Relaxed structures from a DFT study of Br2 adsorbed on bare Ir(111)

They can include metastable forms and reference structures, such as a clean host or a free molecule. Learned potentials proposed many of the starting structures, and made any amorphous part.

A slab (Br2Ir64), relaxed in r2SCAN+rVV10 with the first 32 atoms held:
66
Lattice="10.8437 0 0 -5.4218 9.3909 0 0 0 24" pbc="T T F"
Ir 0 1.565 5
Ir 2.711 1.565 5
Ir 5.422 1.565 5
Ir 8.133 1.565 5
Ir -1.355 3.913 5
Ir 1.355 3.913 5
Ir 4.066 3.913 5
Ir 6.777 3.913 5
Ir -2.711 6.261 5
Ir 0 6.261 5
Ir 2.711 6.261 5
Ir 5.422 6.261 5
Ir -4.066 8.608 5
Ir -1.355 8.608 5
Ir 1.355 8.608 5
Ir 4.066 8.608 5
Ir 1.355 0.783 7.213
Ir 4.066 0.783 7.213
Ir 6.777 0.783 7.213
Ir 9.488 0.783 7.213
Ir 0 3.13 7.213
Ir 2.711 3.13 7.213
Ir 5.422 3.13 7.213
Ir 8.133 3.13 7.213
Ir -1.355 5.478 7.213
Ir 1.355 5.478 7.213
Ir 4.066 5.478 7.213
Ir 6.777 5.478 7.213
Ir -2.711 7.826 7.213
Ir 0 7.826 7.213
Ir 2.711 7.826 7.213
Ir 5.422 7.826 7.213
Ir 5.429 0 9.384
Ir 8.138 0.017 9.415
Ir -1.352 2.346 9.393
Ir 4.071 2.344 9.386
Ir 6.785 2.345 9.393
Ir 1.362 2.367 9.415
Ir -2.707 4.689 9.391
Ir -0.01 4.683 9.423
Ir 2.716 4.694 9.389
Ir 5.447 4.679 9.418
Ir -4.058 7.043 9.381
Ir -1.329 7.027 9.414
Ir 1.362 7.039 9.386
Ir 4.053 7.026 9.411
Ir -5.415 9.389 9.382
Ir -2.704 9.387 9.383
Ir 0.033 1.531 11.556
Ir 2.721 1.548 11.563
Ir 5.395 1.544 11.56
Ir 8.145 1.511 11.592
Ir -1.341 3.915 11.574
Ir 1.375 3.861 11.589
Ir 4.088 3.889 11.556
Ir 6.738 3.94 11.592
Ir -2.724 6.296 11.556
Ir -0.039 6.297 11.59
Ir 2.755 6.283 11.584
Ir 5.434 6.275 11.561
Ir -4.067 8.606 11.56
Ir -1.359 8.618 11.562
Ir 1.35 8.632 11.555
Ir 4.084 8.599 11.561
Br 8.154 3.126 13.633
Br 1.368 5.48 13.626

A slab (Br2Ir64), relaxed in r2SCAN+rVV10 with the first 32 atoms held:
66
Lattice="10.8437 0 0 -5.4218 9.3909 0 0 0 24" pbc="T T F"
Ir 0 1.565 5
Ir 2.711 1.565 5
Ir 5.422 1.565 5
Ir 8.133 1.565 5
Ir -1.355 3.913 5
Ir 1.355 3.913 5
Ir 4.066 3.913 5
Ir 6.777 3.913 5
Ir -2.711 6.261 5
Ir 0 6.261 5
Ir 2.711 6.261 5
Ir 5.422 6.261 5
Ir -4.066 8.608 5
Ir -1.355 8.608 5
Ir 1.355 8.608 5
Ir 4.066 8.608 5
Ir 1.355 0.783 7.213
Ir 4.066 0.783 7.213
Ir 6.777 0.783 7.213
Ir 9.488 0.783 7.213
Ir 0 3.13 7.213
Ir 2.711 3.13 7.213
Ir 5.422 3.13 7.213
Ir 8.133 3.13 7.213
Ir -1.355 5.478 7.213
Ir 1.355 5.478 7.213
Ir 4.066 5.478 7.213
Ir 6.777 5.478 7.213
Ir -2.711 7.826 7.213
Ir 0 7.826 7.213
Ir 2.711 7.826 7.213
Ir 5.422 7.826 7.213
Ir -1.346 2.347 9.382
Ir 1.363 2.346 9.385
Ir 4.072 2.348 9.382
Ir 6.784 2.347 9.38
Ir -2.703 4.705 9.401
Ir 0.009 4.715 9.416
Ir 2.716 4.693 9.388
Ir 5.428 4.702 9.4
Ir -4.062 7.039 9.383
Ir -1.356 7.036 9.408
Ir 1.358 7.04 9.393
Ir 4.079 7.032 9.404
Ir -5.401 9.385 9.401
Ir -2.694 9.374 9.428
Ir 0.004 9.385 9.386
Ir 2.701 9.373 9.409
Ir -0.001 1.579 11.56
Ir 2.713 1.588 11.561
Ir 5.426 1.601 11.554
Ir 8.143 1.574 11.557
Ir -1.345 3.889 11.562
Ir 1.37 3.897 11.566
Ir 4.065 3.902 11.562
Ir 6.789 3.877 11.552
Ir -2.715 6.228 11.588
Ir 0.02 6.206 11.59
Ir 2.737 6.235 11.558
Ir 5.41 6.249 11.591
Ir -4.077 8.633 11.592
Ir 1.403 8.634 11.582
Ir 4.059 8.628 11.556
Ir -1.363 8.652 11.576
Br 0.013 7.832 13.628
Br -4.005 7.048 13.687

A slab (Br2Ir64), relaxed in r2SCAN+rVV10 with the first 32 atoms held:
66
Lattice="10.8437 0 0 -5.4218 9.3909 0 0 0 24" pbc="T T F"
Ir 0 1.565 5
Ir 2.711 1.565 5
Ir 5.422 1.565 5
Ir 8.133 1.565 5
Ir -1.355 3.913 5
Ir 1.355 3.913 5
Ir 4.066 3.913 5
Ir 6.777 3.913 5
Ir -2.711 6.261 5
Ir 0 6.261 5
Ir 2.711 6.261 5
Ir 5.422 6.261 5
Ir -4.066 8.608 5
Ir -1.355 8.608 5
Ir 1.355 8.608 5
Ir 4.066 8.608 5
Ir 1.355 0.783 7.213
Ir 4.066 0.783 7.213
Ir 6.777 0.783 7.213
Ir 9.488 0.783 7.213
Ir 0 3.13 7.213
Ir 2.711 3.13 7.213
Ir 5.422 3.13 7.213
Ir 8.133 3.13 7.213
Ir -1.355 5.478 7.213
Ir 1.355 5.478 7.213
Ir 4.066 5.478 7.213
Ir 6.777 5.478 7.213
Ir -2.711 7.826 7.213
Ir 0 7.826 7.213
Ir 2.711 7.826 7.213
Ir 5.422 7.826 7.213
Ir 2.719 0 9.381
Ir 1.363 2.346 9.382
Ir 4.073 2.344 9.382
Ir 6.785 2.348 9.384
Ir -1.35 2.365 9.416
Ir -2.702 4.693 9.393
Ir 0.004 4.694 9.393
Ir 2.717 4.714 9.415
Ir 5.427 4.691 9.385
Ir -4.041 7.027 9.418
Ir -1.351 7.037 9.39
Ir 1.346 7.031 9.423
Ir 4.071 7.042 9.389
Ir 0.026 9.374 9.414
Ir 2.717 9.387 9.386
Ir 5.408 9.374 9.411
Ir 0.019 1.557 11.561
Ir 2.711 1.564 11.561
Ir 5.419 1.575 11.562
Ir 8.127 1.589 11.556
Ir -1.343 3.858 11.591
Ir 1.389 3.878 11.555
Ir 4.077 3.896 11.563
Ir 6.751 3.892 11.559
Ir 2.73 6.208 11.589
Ir 5.444 6.237 11.556
Ir -2.75 6.288 11.592
Ir 0.015 6.263 11.574
Ir -4.055 8.623 11.562
Ir -1.368 8.644 11.556
Ir 1.316 8.644 11.59
Ir 4.111 8.632 11.584
Br -1.336 5.476 13.633
Br 2.725 7.827 13.625

A slab (Br2Ir64), relaxed in r2SCAN+rVV10 with the first 32 atoms held:
66
Lattice="10.8437 0 0 -5.4218 9.3909 0 0 0 24" pbc="T T F"
Ir 0 1.565 5
Ir 2.711 1.565 5
Ir 5.422 1.565 5
Ir 8.133 1.565 5
Ir -1.355 3.913 5
Ir 1.355 3.913 5
Ir 4.066 3.913 5
Ir 6.777 3.913 5
Ir -2.711 6.261 5
Ir 0 6.261 5
Ir 2.711 6.261 5
Ir 5.422 6.261 5
Ir -4.066 8.608 5
Ir -1.355 8.608 5
Ir 1.355 8.608 5
Ir 4.066 8.608 5
Ir 1.355 0.783 7.213
Ir 4.066 0.783 7.213
Ir 6.777 0.783 7.213
Ir 9.488 0.783 7.213
Ir 0 3.13 7.213
Ir 2.711 3.13 7.213
Ir 5.422 3.13 7.213
Ir 8.133 3.13 7.213
Ir -1.355 5.478 7.213
Ir 1.355 5.478 7.213
Ir 4.066 5.478 7.213
Ir 6.777 5.478 7.213
Ir -2.711 7.826 7.213
Ir 0 7.826 7.213
Ir 2.711 7.826 7.213
Ir 5.422 7.826 7.213
Ir -1.347 2.347 9.385
Ir 1.382 2.334 9.416
Ir 4.07 2.344 9.39
Ir 6.764 2.334 9.407
Ir -2.703 4.705 9.396
Ir 0.008 4.691 9.385
Ir 2.717 4.692 9.385
Ir 5.425 4.7 9.401
Ir -4.062 7.041 9.385
Ir 1.361 7.038 9.388
Ir 4.081 7.031 9.401
Ir -1.357 7.053 9.428
Ir -5.407 9.382 9.399
Ir -2.712 9.386 9.408
Ir 0.001 9.386 9.386
Ir 2.72 9.383 9.382
Ir 6.792 3.886 11.549
Ir -0.015 1.578 11.561
Ir 2.672 1.599 11.592
Ir 5.471 1.585 11.584
Ir 8.149 1.565 11.559
Ir -1.345 3.902 11.561
Ir 1.355 3.921 11.565
Ir 4.061 3.939 11.557
Ir -2.691 6.233 11.596
Ir 0.025 6.24 11.564
Ir 5.409 6.247 11.593
Ir 2.702 6.252 11.563
Ir -4.095 8.614 11.584
Ir -1.316 8.573 11.573
Ir 1.393 8.589 11.554
Ir 4.044 8.624 11.554
Br 4.087 0.776 13.626
Br -4.019 7.059 13.683

A slab (Br2Ir64), relaxed in rev-vdW-DF2 with the first 32 atoms held:
66
Lattice="10.9141 0 0 -5.4571 9.4519 0 0 0 24.156" pbc="T T F"
Ir 0 1.575 5.033
Ir 2.729 1.575 5.033
Ir 5.457 1.575 5.033
Ir 8.186 1.575 5.033
Ir -1.364 3.938 5.033
Ir 1.364 3.938 5.033
Ir 4.092 3.938 5.033
Ir 6.821 3.938 5.033
Ir -2.729 6.302 5.033
Ir 0 6.302 5.033
Ir 2.729 6.302 5.033
Ir 5.457 6.302 5.033
Ir -4.092 8.664 5.033
Ir -1.364 8.664 5.033
Ir 1.364 8.664 5.033
Ir 4.092 8.664 5.033
Ir 1.364 0.788 7.26
Ir 4.092 0.788 7.26
Ir 6.821 0.788 7.26
Ir 9.55 0.788 7.26
Ir 0 3.15 7.26
Ir 2.729 3.15 7.26
Ir 5.457 3.15 7.26
Ir 8.186 3.15 7.26
Ir -1.364 5.514 7.26
Ir 1.364 5.514 7.26
Ir 4.092 5.514 7.26
Ir 6.821 5.514 7.26
Ir -2.729 7.877 7.26
Ir 0 7.877 7.26
Ir 2.729 7.877 7.26
Ir 5.457 7.877 7.26
Ir 2.736 0 9.441
Ir 1.371 2.361 9.442
Ir 4.099 2.359 9.443
Ir 6.828 2.363 9.444
Ir 5.461 4.723 9.445
Ir 2.734 9.448 9.449
Ir -1.359 2.38 9.475
Ir -2.721 4.724 9.455
Ir 0.003 4.725 9.455
Ir 2.735 4.745 9.474
Ir -4.069 7.074 9.476
Ir -1.361 7.083 9.452
Ir 1.355 7.078 9.483
Ir 4.096 7.088 9.451
Ir 0.025 9.437 9.473
Ir 5.443 9.436 9.47
Ir 0.018 1.568 11.636
Ir 2.728 1.574 11.636
Ir 5.452 1.586 11.637
Ir 8.179 1.598 11.631
Ir 1.396 3.904 11.63
Ir 4.103 3.922 11.638
Ir 6.794 3.918 11.634
Ir 0.016 6.306 11.648
Ir 5.477 6.278 11.632
Ir -4.082 8.68 11.637
Ir -1.378 8.7 11.631
Ir -1.354 3.883 11.663
Ir 2.748 6.247 11.662
Ir -2.77 6.33 11.664
Ir 1.323 8.702 11.662
Ir 4.138 8.689 11.656
Br -1.346 5.511 13.722
Br 2.744 7.88 13.715

A slab (Br2Ir64), relaxed in vdW-DF2 with the first 32 atoms held:
66
Lattice="11.2731 0 0 -5.6365 9.7628 0 0 0 24.9504" pbc="T T F"
Ir 0 1.627 5.198
Ir 2.818 1.627 5.198
Ir 5.637 1.627 5.198
Ir 8.455 1.627 5.198
Ir -1.409 4.068 5.198
Ir 1.409 4.068 5.198
Ir 4.227 4.068 5.198
Ir 7.045 4.068 5.198
Ir -2.818 6.509 5.198
Ir 0 6.509 5.198
Ir 2.818 6.509 5.198
Ir 5.637 6.509 5.198
Ir -4.227 8.949 5.198
Ir -1.409 8.949 5.198
Ir 1.409 8.949 5.198
Ir 4.227 8.949 5.198
Ir 1.409 0.814 7.499
Ir 4.227 0.814 7.499
Ir 7.045 0.814 7.499
Ir 9.864 0.814 7.499
Ir 0 3.254 7.499
Ir 2.818 3.254 7.499
Ir 5.637 3.254 7.499
Ir 8.455 3.254 7.499
Ir -1.409 5.695 7.499
Ir 1.409 5.695 7.499
Ir 4.227 5.695 7.499
Ir 7.045 5.695 7.499
Ir -2.818 8.136 7.499
Ir 0 8.136 7.499
Ir 2.818 8.136 7.499
Ir 5.637 8.136 7.499
Ir 2.824 0.002 9.743
Ir 1.415 2.439 9.745
Ir 4.232 2.437 9.747
Ir 7.051 2.442 9.748
Ir 5.639 4.878 9.749
Ir -1.405 2.468 9.789
Ir -2.811 4.88 9.763
Ir 0.002 4.881 9.762
Ir 2.824 4.91 9.788
Ir -4.199 7.303 9.79
Ir -1.407 7.316 9.759
Ir 1.391 7.307 9.8
Ir 4.229 7.322 9.757
Ir 0.029 9.745 9.785
Ir 5.611 9.741 9.783
Ir 2.822 9.758 9.755
Ir 0.023 1.618 12.018
Ir 2.817 1.625 12.016
Ir 5.631 1.641 12.02
Ir 8.444 1.654 12.01
Ir -1.396 3.999 12.047
Ir 1.446 4.026 12.01
Ir 4.24 4.048 12.021
Ir 7.014 4.043 12.015
Ir 2.841 6.439 12.045
Ir -2.872 6.546 12.044
Ir 0.019 6.515 12.027
Ir 5.658 6.479 12.011
Ir -4.213 8.97 12.019
Ir -1.428 8.991 12.011
Ir 1.354 8.998 12.043
Ir 4.282 8.98 12.038
Br -1.361 5.693 14.239
Br 2.846 8.133 14.229

A slab (Br2Ir64), relaxed in RPBE with the first 32 atoms held:
66
Lattice="10.9911 0 0 -5.4956 9.5186 0 0 0 24.3264" pbc="T T F"
Ir 0 1.586 5.068
Ir 2.748 1.586 5.068
Ir 5.496 1.586 5.068
Ir 8.244 1.586 5.068
Ir -1.373 3.966 5.068
Ir 1.373 3.966 5.068
Ir 4.121 3.966 5.068
Ir 6.869 3.966 5.068
Ir -2.748 6.346 5.068
Ir 0 6.346 5.068
Ir 2.748 6.346 5.068
Ir 5.496 6.346 5.068
Ir -4.121 8.725 5.068
Ir -1.373 8.725 5.068
Ir 1.373 8.725 5.068
Ir 4.121 8.725 5.068
Ir 1.373 0.794 7.311
Ir 4.121 0.794 7.311
Ir 6.869 0.794 7.311
Ir 9.617 0.794 7.311
Ir 0 3.173 7.311
Ir 2.748 3.173 7.311
Ir 5.496 3.173 7.311
Ir 8.244 3.173 7.311
Ir -1.373 5.553 7.311
Ir 1.373 5.553 7.311
Ir 4.121 5.553 7.311
Ir 6.869 5.553 7.311
Ir -2.748 7.932 7.311
Ir 0 7.932 7.311
Ir 2.748 7.932 7.311
Ir 5.496 7.932 7.311
Ir 2.754 0 9.504
Ir -1.369 2.399 9.54
Ir 1.38 2.378 9.505
Ir 4.127 2.376 9.506
Ir 6.876 2.38 9.508
Ir -2.74 4.757 9.519
Ir 0.002 4.759 9.519
Ir 2.753 4.78 9.54
Ir 5.499 4.756 9.508
Ir -4.097 7.123 9.543
Ir -1.371 7.133 9.517
Ir 4.125 7.138 9.515
Ir 0.026 9.502 9.539
Ir 2.753 9.514 9.513
Ir 5.479 9.501 9.536
Ir 1.362 7.127 9.551
Ir 0.018 1.579 11.713
Ir 2.746 1.586 11.714
Ir 5.49 1.598 11.715
Ir 8.236 1.611 11.708
Ir -1.364 3.91 11.745
Ir 1.406 3.931 11.708
Ir 4.131 3.949 11.716
Ir 6.84 3.945 11.711
Ir 0.013 6.349 11.729
Ir 2.767 6.292 11.743
Ir 5.515 6.322 11.709
Ir -2.791 6.375 11.746
Ir -4.111 8.742 11.715
Ir -1.389 8.763 11.709
Ir 1.333 8.764 11.744
Ir 4.166 8.751 11.738
Br -1.361 5.548 13.834
Br 2.767 7.938 13.827
